Relaxed surfaces of BaMnO3 (P63/mmc)

Miller indices refer to the conventional cell with roughly a = 5.7 Å, c = 4.8 Å. A slab's termination, or an adsorbate's site, needn't be the most stable one. Unless it was free, the lattice is the bulk crystal's, which may come from another functional.

A (10-10) slab (8 Ba, 8 Mn and 24 O atoms), relaxed in r2SCAN+rVV10:
40
Lattice="4.7837 0 0 0 5.6783 0 0 0 33.8246" pbc="T T F"
O 1.196 0 8.064
Ba 1.196 2.839 8.112
O 3.588 1.31 8.804
O 3.588 4.369 8.804
Mn 2.407 0 9.489
Mn 4.769 0 9.489
O 1.196 1.275 10.243
O 1.196 4.403 10.243
O 3.588 0 10.988
Ba 3.587 2.839 11.21
Ba 1.197 0 12.786
O 1.196 2.839 12.984
O 3.588 1.567 13.723
O 3.588 4.111 13.723
Mn 0.001 2.839 14.457
Mn 2.391 2.839 14.457
O 1.196 1.567 15.187
O 1.196 4.111 15.187
O 3.588 2.839 15.923
Ba 3.587 0 16.088
Ba 1.195 2.839 17.737
O 1.196 0 17.901
O 3.588 1.272 18.637
O 3.588 4.406 18.637
Mn 2.393 0 19.368
Mn 4.783 0 19.368
O 1.196 1.272 20.101
O 1.196 4.406 20.101
O 3.588 0 20.841
Ba 3.589 2.839 21.039
Ba 1.195 0 22.615
O 1.196 2.839 22.837
O 3.588 1.564 23.582
O 3.588 4.114 23.582
Mn 0.015 2.839 24.336
Mn 2.377 2.839 24.336
O 1.196 1.53 25.021
O 1.196 4.149 25.021
Ba 3.588 0 25.713
O 3.588 2.839 25.76

A (10-11) slab (16 Ba, 16 Mn and 48 O atoms), relaxed in r2SCAN+rVV10 with the first 30 atoms held:
80
Lattice="7.4247 0 0 3.0821 10.4904 0 0 0 29.5148" pbc="T T F"
Ba 2.942 1.217 13.102
Ba 8.195 6.462 13.102
O 1.969 3.886 13.222
O 7.223 9.131 13.222
Mn 3.712 4.607 13.388
Mn 8.966 9.852 13.388
O 0.202 0.083 13.555
O 5.455 5.329 13.555
Ba 6.654 2.753 13.674
Ba 4.483 7.998 13.674
O 5.113 0.419 14.758
O 3.914 3.314 14.757
O 2.942 5.664 14.758
O 9.168 8.56 14.757
Mn 2.171 3.969 15.103
Mn 7.425 9.214 15.103
O 1.401 2.274 15.448
O 7.853 4.624 15.448
O 6.654 7.519 15.448
O 5.682 9.869 15.448
Ba 5.113 5.186 16.531
Ba 10.367 10.431 16.531
O 6.312 2.61 16.65
O 4.141 7.855 16.65
Mn 8.055 3.331 16.817
Mn 5.884 8.577 16.817
O 2.373 4.053 16.984
O 7.627 9.298 16.984
Ba 3.572 1.477 17.103
Ba 8.825 6.722 17.103
O 4.434 1.837 7.569
O 2.262 7.082 7.569
Mn 3.038 1.258 8.233
Mn 8.291 6.503 8.233
O 1.376 1.953 8.591
O 7.607 4.836 8.591
O 6.63 7.198 8.591
O 5.436 10.082 8.591
Ba 6.136 2.539 9.447
Ba 3.965 7.784 9.447
O 5.034 5.154 9.798
O 10.287 10.399 9.798
Mn 1.516 0.627 9.897
Mn 6.77 5.873 9.897
O 3.362 1.392 10.024
O 8.615 6.637 10.024
Ba 2.201 3.982 10.394
Ba 7.454 9.227 10.394
O 0.779 1.696 11.3
O 7.003 4.596 11.299
O 6.032 6.941 11.3
O 4.832 9.841 11.299
Mn 5.249 5.244 11.66
Mn 10.503 10.489 11.66
O 5.676 0.647 12.023
O 4.473 3.552 12.023
O 3.505 5.892 12.023
O 9.727 8.797 12.023
O 0.854 2.027 18.163
O 7.306 4.39 18.205
O 6.107 7.272 18.163
O 5.135 9.635 18.205
Mn 6.505 2.711 18.581
Mn 4.333 7.957 18.581
O 5.765 0.967 18.784
O 3.594 6.212 18.784
O 4.814 3.347 19.001
O 2.643 8.592 19.001
Ba 2.259 3.853 19.789
Ba 7.512 9.099 19.789
O 3.347 1.303 20.204
O 8.6 6.548 20.204
Ba 0.717 0.251 20.344
Mn 5.087 1.676 20.313
Ba 5.97 5.496 20.344
Mn 2.915 6.922 20.313
O 6.812 2.698 20.412
O 4.641 7.943 20.412
O 5.622 0.398 21.336
O 3.45 5.643 21.336

A (21-32) slab (16 Ba, 16 Mn and 48 O atoms), relaxed in r2SCAN+rVV10 with the first 34 atoms held:
80
Lattice="7.4247 0 0 -1.2605 12.2556 0 0 0 27.9774" pbc="T T F"
O 5.394 10.532 11.645
Mn 0 0 11.788
Mn -0.63 6.128 11.788
O 0.771 1.724 11.93
Ba 3.853 7.988 12.032
O 1.113 6.774 12.149
O 5.682 0.532 12.302
O -0.428 4.504 12.74
O 2.88 10.518 12.893
Ba 0.14 9.303 13.01
O 4.483 3.312 13.112
Mn 5.253 5.036 13.255
Mn 4.623 11.164 13.255
O 6.024 6.76 13.398
Ba 2.942 0.768 13.499
O -1.059 11.809 13.617
O 3.51 5.568 13.77
O 4.825 9.539 14.208
O 1.969 3.298 14.361
Ba 6.654 2.083 14.478
O 2.312 8.347 14.579
Mn 3.712 3.944 14.722
Mn 3.082 10.071 14.722
O 3.853 11.795 14.865
Ba 0.771 5.804 14.967
O 5.455 4.59 15.084
O 1.339 10.604 15.237
O 3.914 2.319 15.675
O -0.202 8.333 15.828
Ba 4.483 7.119 15.945
O 1.401 1.128 16.047
Mn 2.171 2.852 16.19
Mn 1.541 8.979 16.19
O 2.942 4.576 16.333
O 1.941 10.066 8.191
O 0.652 7.747 8.539
O 2.436 0.712 8.69
O 4.265 3.591 8.714
Ba 5.109 6.337 8.906
Mn 2.397 8.568 8.895
Mn 3.032 2.436 8.972
O 4.169 8.871 9.101
Ba -0.579 10.03 9.171
O 1.357 2.829 9.444
O 2.648 6.674 9.781
O 7.226 0.457 9.957
Ba 3.08 11.4 10.099
O 0.06 5.47 10.185
Mn 0.929 7.154 10.232
Mn 1.527 1.126 10.253
O 1.689 8.921 10.537
O 3.361 1.878 10.651
Ba 6.059 2.923 10.664
O 6.559 7.726 10.834
O 0.499 11.752 11.205
O 5.019 5.455 11.426
Ba 2.246 4.356 11.585
Ba 6.089 10.751 16.392
O 3.316 9.652 16.551
O 0.412 3.356 16.772
O 1.777 7.381 17.143
O 6.235 0.974 17.326
Ba 2.277 12.184 17.314
O 6.647 6.186 17.441
Mn 0.644 1.726 17.725
Mn -0.018 7.953 17.746
O 0.851 9.637 17.792
Ba 5.255 3.708 17.879
O 2.37 2.395 18.021
O 5.688 8.433 18.196
O 0.814 0.023 18.533
Ba 1.49 5.078 18.806
O 4.167 6.236 18.876
Mn 6.564 0.416 19.005
Mn 5.939 6.539 19.082
Ba 3.226 8.77 19.072
O 7.16 2.14 19.288
O 4.07 11.516 19.264
O 0.259 7.36 19.439
O 6.394 5.041 19.786

A (11-22) slab (12 Ba, 12 Mn and 36 O atoms), relaxed in r2SCAN+rVV10 with the first 24 atoms held:
60
Lattice="7.4247 0 0 0 9.8318 0 0 0 26.7754" pbc="T T F"
O 5.113 1.468 11.558
O 1.401 3.448 11.558
Ba 5.113 6.554 11.558
Ba 1.401 8.193 11.558
O 2.373 5.65 12.378
O 6.086 9.098 12.378
Mn 4.343 0 12.473
Mn 0.63 4.916 12.473
O 2.6 0.734 12.568
O 6.312 4.182 12.568
Ba 7.284 1.638 13.388
Ba 3.572 3.277 13.388
O 7.284 6.384 13.388
O 3.572 8.363 13.388
O 4.545 0.734 14.207
O 0.832 4.182 14.207
Mn 2.802 0 14.302
Mn 6.514 4.916 14.302
O 4.771 5.65 14.398
O 1.059 9.098 14.398
O 2.031 1.468 15.217
O 5.743 3.448 15.217
Ba 2.031 6.554 15.217
Ba 5.743 8.193 15.217
O 4.413 5.658 7.779
O 4.328 2.978 8.16
Ba 3.935 8.184 8.266
O 1.751 9.513 8.386
Mn 3.688 4.427 8.576
Mn 0.024 9.564 8.738
O 5.768 0.571 8.815
O 1.97 4.237 8.856
O 6.621 8.272 9.776
Ba 6.552 3.201 9.9
Ba 2.737 1.625 9.987
O 2.795 6.644 9.957
O 3.984 4.333 10.354
O 0.187 0.78 10.592
Mn 2.161 5.107 10.57
Mn 5.928 9.826 10.608
O 4.124 9.125 10.736
O 0.38 5.627 10.765
O 6.733 5.622 16.039
O 3.052 9.121 16.01
O 3.245 4.136 16.183
Mn 4.928 4.922 16.168
Mn 1.271 9.641 16.206
O 6.873 0.583 16.422
Ba 0.695 3.291 16.788
O 0.637 8.104 16.819
Ba 4.305 1.714 16.876
O 4.236 6.476 16.999
O 1.462 0.679 17.919
O 5.089 4.344 17.96
Mn 3.407 5.183 18.037
Mn 7.169 0.489 18.199
O 1.681 5.234 18.388
Ba 6.922 6.565 18.51
O 6.528 1.938 18.616
O 6.444 9.09 18.998

A (11-22) slab (12 Ba, 12 Mn and 36 O atoms), relaxed in r2SCAN+rVV10 with the first 28 atoms held:
60
Lattice="7.4247 0 0 0 9.8318 0 0 0 27.5947" pbc="T T F"
Mn 5.884 0 11.463
Mn 2.171 4.916 11.463
O 0.428 5.65 11.558
O 4.141 9.098 11.558
O 5.113 1.468 12.378
O 1.401 3.448 12.378
Ba 5.113 6.554 12.378
Ba 1.401 8.193 12.378
O 2.373 5.65 13.197
O 6.086 9.098 13.197
Mn 4.343 0 13.292
Mn 0.63 4.916 13.292
O 2.6 0.734 13.388
O 6.312 4.182 13.388
Ba 7.284 1.638 14.207
Ba 3.572 3.277 14.207
O 7.284 6.384 14.207
O 3.572 8.363 14.207
O 4.545 0.734 15.026
O 0.832 4.182 15.026
Mn 2.802 0 15.122
Mn 6.514 4.916 15.122
O 4.771 5.65 15.217
O 1.059 9.098 15.217
O 2.031 1.468 16.036
O 5.743 3.448 16.036
Ba 2.031 6.554 16.036
Ba 5.743 8.193 16.036
O 3.109 6.013 8.053
O 6.821 8.735 8.053
Ba 0.562 6.476 8.857
Ba 4.274 8.272 8.857
Mn 3.619 5.212 9.488
O 5.361 5.587 9.47
O 1.649 9.161 9.47
Mn 7.331 9.535 9.488
O 5.618 0.7 9.747
O 1.906 4.216 9.747
O 2.924 6.449 10.632
O 6.637 8.298 10.632
Ba 2.674 1.618 10.778
Ba 6.387 3.297 10.778
O 0.17 0.762 11.316
O 3.882 4.154 11.316
O 6.731 5.634 16.829
O 3.018 9.113 16.829
Mn 5.001 4.924 16.989
Mn 1.288 9.823 16.989
O 6.867 0.759 17.143
O 3.154 4.157 17.143
Ba 4.227 1.576 17.825
Ba 0.514 3.34 17.825
O 4.17 6.332 17.876
O 0.458 8.416 17.876
O 1.449 0.818 18.662
O 5.161 4.097 18.662
Mn 7.215 0.027 18.787
Mn 3.503 4.889 18.787
O 5.807 0.361 19.579
O 2.095 4.555 19.579

A (11-21) slab (20 Ba, 20 Mn and 60 O atoms), relaxed in r2SCAN+rVV10 with the first 34 atoms held:
100
Lattice="9.8318 0 0 0 11.1255 0 0 0 27.8803" pbc="T T F"
O 9.098 0.836 11.689
O 4.182 6.399 11.689
Mn 4.916 4.722 12.173
Mn 0 10.284 12.173
O 5.65 3.044 12.656
O 0.734 8.607 12.656
O 1.468 0.187 12.783
Ba 6.554 0.187 12.783
Ba 1.638 5.75 12.783
O 6.384 5.75 12.783
O 0.734 2.893 12.91
O 5.65 8.456 12.91
Mn 0 1.216 13.393
Mn 4.916 6.778 13.393
O 4.182 5.101 13.877
O 9.098 10.664 13.877
Ba 3.277 2.244 14.004
O 8.363 2.244 14.004
O 3.448 7.807 14.004
Ba 8.193 7.807 14.004
O 9.098 4.95 14.131
O 4.182 10.513 14.131
Mn 0 3.273 14.614
Mn 4.916 8.835 14.614
O 0.734 1.595 15.097
O 5.65 7.158 15.097
O 1.468 4.301 15.225
Ba 6.554 4.301 15.225
Ba 1.638 9.864 15.225
O 6.384 9.864 15.225
O 5.65 1.444 15.352
O 0.734 7.007 15.352
Mn 0 5.329 15.835
Mn 4.916 10.892 15.835
O 5.719 0.196 8.089
O 1.673 3.233 8.13
O 0.803 5.758 8.089
O 6.589 8.796 8.13
Ba 6.694 3.112 8.261
Ba 1.778 8.675 8.261
Mn 0.188 3.945 8.579
Mn 5.104 9.508 8.579
O 9.058 2.415 8.801
O 4.142 7.978 8.801
O 8.328 5.096 9.062
O 3.412 10.659 9.062
O 4.237 2.315 9.243
O 9.153 7.878 9.243
Ba 3.152 5.174 9.262
Ba 8.067 10.737 9.262
Mn 4.83 0.575 9.628
Mn 9.746 6.137 9.628
Ba 1.675 1.617 10.244
Ba 6.591 7.179 10.244
O 0.66 4.453 10.261
O 5.576 10.016 10.261
O 6.37 1.597 10.367
O 5.65 4.347 10.44
O 1.454 7.16 10.367
O 0.734 9.909 10.44
Mn 4.904 2.627 10.959
Mn 9.819 8.19 10.959
O 4.129 0.998 11.418
O 9.045 6.561 11.418
O 3.441 3.704 11.558
Ba 8.211 3.766 11.633
Ba 3.295 9.329 11.633
O 8.357 9.267 11.558
O 9.094 3.632 16.325
O 4.178 9.195 16.325
Ba 8.143 0.753 16.399
Ba 3.227 6.315 16.398
O 3.469 0.798 16.489
O 8.385 6.361 16.489
O 4.252 3.53 16.607
O 9.168 9.093 16.607
Mn 4.963 1.829 17.119
Mn 0.047 7.392 17.119
O 5.645 0.098 17.52
O 0.729 5.661 17.52
Ba 1.776 2.821 17.567
Ba 6.692 8.384 17.567
O 6.431 2.908 17.678
O 1.515 8.47 17.678
O 0.767 0.18 17.776
O 5.683 5.743 17.776
Mn 4.967 3.907 18.359
Mn 0.052 9.469 18.359
O 4.206 2.273 18.752
Ba 8.248 4.515 18.792
O 3.511 5.025 18.841
O 9.122 7.836 18.752
Ba 3.332 10.077 18.792
O 8.427 10.588 18.841
Mn 9.772 0.515 19.33
O 9.65 2.234 19.343
Mn 4.856 6.078 19.33
O 4.734 7.797 19.343
O 5.733 4.581 19.936
O 0.817 10.144 19.936
